Relaxed surfaces of NiZnCu (C2/m)

Miller indices refer to the conventional cell with roughly a = 8.0 Å, b = 3.6 Å, c = 5.1 Å, beta = 107.8°. A slab's termination, or an adsorbate's site, needn't be the most stable one. Unless it was free, the lattice is the bulk crystal's, which may come from another functional.

A (11-2) slab (8 Cu, 8 Ni and 8 Zn atoms), relaxed in RPBE:
24
Lattice="4.4854 0 0 0.0444 7.8338 0 0 0 20.5998" pbc="T T F"
Zn 0.82 3.871 6.945
Zn 0.755 1.176 7.014
Cu 3.053 5.143 7.119
Cu 3.049 7.741 7.12
Ni 3.042 2.508 7.216
Ni 0.823 6.421 7.208
Ni 3.756 1.192 9.232
Cu 1.487 2.506 9.228
Ni 1.524 5.094 9.227
Zn 3.811 6.466 9.233
Cu 1.542 7.742 9.238
Zn 3.723 3.769 9.274
Zn 2.257 1.205 11.325
Cu 4.493 2.468 11.372
Ni 2.224 3.783 11.367
Cu 4.482 5.066 11.362
Zn 2.213 6.342 11.367
Ni 4.5 7.714 11.373
Ni 2.938 2.466 13.384
Ni 0.716 6.387 13.392
Cu 2.975 5.067 13.48
Cu 2.971 7.665 13.481
Zn 0.739 3.798 13.586
Zn 0.674 1.103 13.655

A (11-2) slab with H added as an adsorbate (16 Cu, 1 H, 16 Ni and 16 Zn atoms), relaxed in RPBE with the first 24 atoms held:
49
Lattice="-8.9707 0 0 4.441 -7.8338 0 0 0 20.5998" pbc="T T F"
Zn -3.709 -3.962 5.695
Zn 0.776 -3.962 5.695
Zn -3.774 -6.658 5.764
Zn 0.711 -6.658 5.764
Cu -5.962 -2.691 5.869
Cu -1.477 -2.691 5.869
Cu -5.966 -0.093 5.87
Cu -1.481 -0.093 5.87
Ni -1.488 -5.326 5.966
Ni 2.998 -5.326 5.966
Ni -3.707 -1.413 5.958
Ni 0.779 -1.413 5.958
Ni -0.774 -6.642 7.982
Ni 3.712 -6.642 7.982
Cu -3.043 -5.327 7.978
Cu 1.442 -5.327 7.978
Zn -5.292 -4.065 8.024
Zn -0.807 -4.065 8.024
Ni -3.006 -2.74 7.977
Ni 1.48 -2.74 7.977
Zn -5.204 -1.368 7.983
Zn -0.718 -1.368 7.983
Cu -7.473 -0.092 7.988
Cu -2.987 -0.092 7.988
Zn -2.273 -6.627 10.068
Zn 2.216 -6.637 10.087
Cu -4.522 -5.36 10.113
Cu -0.035 -5.364 10.114
Ni 2.18 -4.051 10.112
Ni -2.301 -4.046 10.119
Cu -4.522 -2.754 10.123
Cu -0.058 -2.76 10.128
Zn -6.801 -1.492 10.106
Zn -2.318 -1.486 10.113
Ni -4.516 -0.121 10.122
Ni -0.036 -0.122 10.14
Ni -1.575 -5.373 12.123
Ni 2.912 -5.359 12.13
Ni 0.722 -1.445 12.137
Cu -6.019 -2.766 12.217
Ni -3.757 -1.443 12.195
Cu -6.017 -0.174 12.216
Zn -3.782 -4.053 12.324
Zn 0.703 -4.029 12.329
Cu -1.556 -2.77 12.278
Cu -1.537 -0.176 12.288
Zn -3.841 -6.736 12.399
Zn 0.639 -6.718 12.386
H -2.42 -1.482 13.172

A (11-2) slab with H added as an adsorbate (16 Cu, 1 H, 16 Ni and 16 Zn atoms), relaxed in RPBE with the first 24 atoms held:
49
Lattice="-8.9707 0 0 4.441 -7.8338 0 0 0 20.5998" pbc="T T F"
Zn -3.709 -3.962 5.695
Zn 0.776 -3.962 5.695
Zn -3.774 -6.658 5.764
Zn 0.711 -6.658 5.764
Cu -5.962 -2.691 5.869
Cu -1.477 -2.691 5.869
Cu -5.966 -0.093 5.87
Cu -1.481 -0.093 5.87
Ni -1.488 -5.326 5.966
Ni 2.998 -5.326 5.966
Ni -3.707 -1.413 5.958
Ni 0.779 -1.413 5.958
Ni -0.774 -6.642 7.982
Ni 3.712 -6.642 7.982
Cu -3.043 -5.327 7.978
Cu 1.442 -5.327 7.978
Zn -5.292 -4.065 8.024
Zn -0.807 -4.065 8.024
Ni -3.006 -2.74 7.977
Ni 1.48 -2.74 7.977
Zn -5.204 -1.368 7.983
Zn -0.718 -1.368 7.983
Cu -7.473 -0.092 7.988
Cu -2.987 -0.092 7.988
Zn -2.272 -6.624 10.068
Zn 2.215 -6.623 10.063
Cu -4.535 -5.366 10.134
Cu -0.032 -5.365 10.129
Ni 2.181 -4.053 10.129
Ni -2.309 -4.045 10.113
Cu -4.532 -2.769 10.097
Cu -0.051 -2.765 10.102
Zn -6.799 -1.49 10.112
Zn -2.313 -1.473 10.139
Ni -4.504 -0.118 10.135
Ni -0.033 -0.122 10.124
Ni -1.606 -5.367 12.134
Ni -3.845 -1.477 12.14
Ni 0.671 -1.459 12.13
Ni 2.858 -5.416 12.18
Cu -6.05 -2.788 12.226
Cu -1.567 -2.755 12.231
Cu -6.052 -0.181 12.239
Zn -3.802 -4.045 12.329
Zn 0.676 -4.03 12.325
Cu -1.554 -0.154 12.288
Zn -3.837 -6.735 12.382
Zn 0.586 -6.734 12.402
H 2.498 -6.569 13.262

A (11-2) slab with H added as an adsorbate (16 Cu, 1 H, 16 Ni and 16 Zn atoms), relaxed in RPBE with the first 24 atoms held:
49
Lattice="-8.9707 0 0 4.441 -7.8338 0 0 0 20.5998" pbc="T T F"
Zn -3.709 -3.962 5.695
Zn 0.776 -3.962 5.695
Zn -3.774 -6.658 5.764
Zn 0.711 -6.658 5.764
Cu -5.962 -2.691 5.869
Cu -1.477 -2.691 5.869
Cu -5.966 -0.093 5.87
Cu -1.481 -0.093 5.87
Ni -1.488 -5.326 5.966
Ni 2.998 -5.326 5.966
Ni -3.707 -1.413 5.958
Ni 0.779 -1.413 5.958
Ni -0.774 -6.642 7.982
Ni 3.712 -6.642 7.982
Cu -3.043 -5.327 7.978
Cu 1.442 -5.327 7.978
Zn -5.292 -4.065 8.024
Zn -0.807 -4.065 8.024
Ni -3.006 -2.74 7.977
Ni 1.48 -2.74 7.977
Zn -5.204 -1.368 7.983
Zn -0.718 -1.368 7.983
Cu -7.473 -0.092 7.988
Cu -2.987 -0.092 7.988
Zn -2.274 -6.622 10.066
Zn 2.215 -6.637 10.089
Cu -4.528 -5.361 10.117
Cu -0.041 -5.362 10.123
Ni -2.303 -4.032 10.137
Ni 2.172 -4.047 10.117
Cu -4.538 -2.762 10.102
Cu -0.049 -2.762 10.104
Zn -6.822 -1.488 10.135
Zn -2.314 -1.487 10.126
Ni -4.514 -0.118 10.119
Ni -0.022 -0.11 10.105
Ni -1.595 -5.377 12.131
Ni 2.895 -5.373 12.136
Ni -3.855 -1.445 12.127
Cu -6.053 -2.774 12.225
Ni 0.641 -1.461 12.214
Cu -6.063 -0.172 12.219
Zn 0.698 -4.056 12.332
Zn -3.795 -4.034 12.327
Cu -1.557 -2.785 12.269
Cu -1.562 -0.169 12.288
Zn -3.853 -6.722 12.392
Zn 0.627 -6.742 12.403
H -0.741 -1.529 13.153
